Relaxed structures: Im-3m Li(110) on Fm-3m Co2MnGe(110)

11 cells of Li(110) on 4 of Co2MnGe(110), with [1-13] along [001]; the film is strained by −1.6% and −1.6% in the plane and +1.1% along its normal. The learned potential PET-MAD placed the film on the substrate, for up to three pairs of terminations. DFT then relaxed up to 6 Å on each side of the interface, with the rest of the substrate held and the rest of the film rigid, and the same atoms of each slab alone.

The interface (Co48Ge24Li55Mn24), relaxed in r2SCAN+rVV10:
151
Lattice="0 5.6692 0 -16.0349 0 0 0 0 35.84" pbc="T T F"
Ge -14.031 0 6.899
Ge -10.022 0 6.899
Ge -6.013 0 6.899
Ge -2.004 0 6.899
Co -12.026 1.417 6.899
Co -8.018 1.417 6.899
Co -4.009 1.417 6.899
Co 0 1.417 6.899
Mn -14.031 2.835 6.899
Mn -10.022 2.835 6.899
Mn -6.013 2.835 6.899
Mn -2.004 2.835 6.899
Co -12.026 4.252 6.899
Co -8.018 4.252 6.899
Co -4.009 4.252 6.899
Co 0 4.252 6.899
Mn -12.026 0 8.903
Mn -8.018 0 8.903
Mn -4.009 0 8.903
Mn 0 0 8.903
Co -14.031 1.417 8.903
Co -10.022 1.417 8.903
Co -6.013 1.417 8.903
Co -2.004 1.417 8.903
Ge -12.026 2.835 8.903
Ge -8.018 2.835 8.903
Ge -4.009 2.835 8.903
Ge 0 2.835 8.903
Co -14.031 4.252 8.903
Co -10.022 4.252 8.903
Co -6.013 4.252 8.903
Co -2.004 4.252 8.903
Ge -14.031 0 10.907
Ge -10.022 0 10.907
Ge -6.013 0 10.907
Ge -2.004 0 10.907
Co -12.026 1.417 10.907
Co -8.018 1.417 10.907
Co -4.009 1.417 10.907
Co 0 1.417 10.907
Mn -14.031 2.835 10.907
Mn -10.022 2.835 10.907
Mn -6.013 2.835 10.907
Mn -2.004 2.835 10.907
Co -12.026 4.252 10.907
Co -8.018 4.252 10.907
Co -4.009 4.252 10.907
Co 0 4.252 10.907
Mn -16.031 0 12.912
Mn -12.03 0 12.911
Mn -8.013 0 12.906
Mn -4.011 0 12.906
Co -14.03 1.411 12.906
Co -10.021 1.414 12.912
Co -6.012 1.41 12.905
Co -2.004 1.413 12.913
Ge -12.024 2.835 12.91
Ge -8.018 2.834 12.911
Ge -4.006 2.833 12.913
Ge -0.001 2.835 12.911
Co -14.031 4.259 12.906
Co -10.021 4.255 12.911
Co -6.012 4.258 12.906
Co -2.004 4.255 12.912
Ge -10.018 0.004 14.928
Co -16.031 1.413 14.912
Co -12.027 1.413 14.91
Co -8.01 1.405 14.904
Co -4.013 1.403 14.908
Mn -14.03 2.835 14.875
Mn -10.023 2.836 14.91
Mn -6.011 2.829 14.88
Mn -2.001 2.833 14.911
Co -16.031 4.257 14.913
Co -12.029 4.256 14.908
Co -8.009 4.264 14.903
Co -4.013 4.266 14.904
Ge -2.006 5.669 14.932
Ge -14.031 0.001 14.979
Ge -6.01 5.668 14.977
Co -10.018 1.418 16.922
Co -2.016 1.412 16.919
Co -6.008 1.54 16.934
Co -14.02 1.57 16.929
Ge -11.957 2.835 16.921
Ge -8.078 2.836 16.858
Ge -0.062 2.832 16.923
Ge -3.948 2.851 16.855
Co -14.032 4.1 16.934
Co -6.016 4.101 16.916
Co -10.019 4.265 16.905
Co -1.998 4.252 16.911
Mn -12.045 5.662 16.943
Mn -16.018 0.007 16.95
Mn -7.968 0.003 16.982
Mn -4.055 0.002 17.005
Li -1.859 2.781 19.018
Li -10.071 2.926 19.034
Li -9.714 0.058 19.117
Li -6.072 5.451 19.109
Li -2.214 5.619 19.126
Li -12.472 1.345 19.176
Li -15.271 1.474 19.177
Li -4.518 2.196 19.195
Li -7.303 2.606 19.223
Li -12.686 4.18 19.199
Li -15.494 4.325 19.194
Li -4.792 4.091 21.633
Li -0.528 0.521 21.731
Li -7.846 4.567 21.669
Li -10.839 5.043 21.733
Li -13.706 5.646 21.75
Li -3.402 1.037 21.773
Li -6.308 1.494 21.824
Li -9.256 1.93 21.752
Li -12.108 2.475 21.826
Li -14.947 3.022 21.798
Li -1.821 3.568 21.776
Li -8.521 0.447 24.226
Li -11.436 0.963 24.226
Li -14.352 1.478 24.226
Li -1.232 1.994 24.226
Li -4.148 2.509 24.226
Li -7.063 3.024 24.226
Li -9.979 3.54 24.226
Li -12.894 4.055 24.226
Li -15.809 4.571 24.226
Li -2.69 5.086 24.226
Li -5.605 5.601 24.226
Li -0.503 0.451 26.659
Li -3.418 0.966 26.659
Li -6.333 1.481 26.659
Li -9.249 1.997 26.659
Li -12.164 2.512 26.659
Li -15.08 3.027 26.659
Li -1.96 3.543 26.659
Li -4.876 4.058 26.659
Li -7.791 4.574 26.659
Li -10.707 5.089 26.659
Li -13.622 5.604 26.659
Li -8.519 0.453 29.038
Li -11.434 0.968 29.038
Li -14.35 1.484 29.038
Li -1.23 1.999 29.038
Li -4.146 2.514 29.038
Li -7.061 3.03 29.038
Li -9.977 3.545 29.038
Li -12.892 4.061 29.038
Li -15.807 4.576 29.038
Li -2.688 5.091 29.038
Li -5.604 5.607 29.038

The strained slab of Im-3m Li(110) alone (Li55), relaxed in r2SCAN+rVV10:
55
Lattice="0 5.6692 0 -16.0349 0 0 0 0 23.04" pbc="T T F"
Li -8.533 0.416 6.711
Li -11.449 0.931 6.711
Li -14.364 1.447 6.711
Li -1.245 1.962 6.711
Li -4.16 2.478 6.711
Li -7.075 2.993 6.711
Li -9.991 3.508 6.711
Li -12.906 4.024 6.711
Li -15.822 4.539 6.711
Li -2.702 5.054 6.711
Li -5.618 5.57 6.711
Li -0.515 0.414 9.088
Li -3.431 0.93 9.088
Li -6.346 1.445 9.088
Li -9.262 1.96 9.088
Li -12.177 2.476 9.088
Li -15.093 2.991 9.088
Li -1.973 3.506 9.088
Li -4.889 4.022 9.088
Li -7.804 4.537 9.088
Li -10.72 5.053 9.088
Li -13.635 5.568 9.088
Li -8.534 0.41 11.517
Li -11.45 0.925 11.517
Li -14.365 1.441 11.517
Li -1.246 1.956 11.517
Li -4.161 2.471 11.517
Li -7.077 2.987 11.517
Li -9.992 3.502 11.517
Li -12.907 4.018 11.517
Li -15.823 4.533 11.517
Li -2.703 5.048 11.517
Li -5.619 5.564 11.517
Li -0.516 0.413 13.95
Li -3.432 0.928 13.95
Li -6.347 1.444 13.95
Li -9.262 1.959 13.95
Li -12.178 2.474 13.95
Li -15.093 2.99 13.95
Li -1.974 3.505 13.95
Li -4.889 4.021 13.95
Li -7.805 4.536 13.95
Li -10.72 5.051 13.95
Li -13.636 5.567 13.95
Li -8.532 0.416 16.329
Li -11.448 0.931 16.329
Li -14.363 1.446 16.329
Li -1.244 1.962 16.329
Li -4.159 2.477 16.329
Li -7.075 2.992 16.329
Li -9.99 3.508 16.329
Li -12.906 4.023 16.329
Li -15.821 4.539 16.329
Li -2.701 5.054 16.329
Li -5.617 5.569 16.329
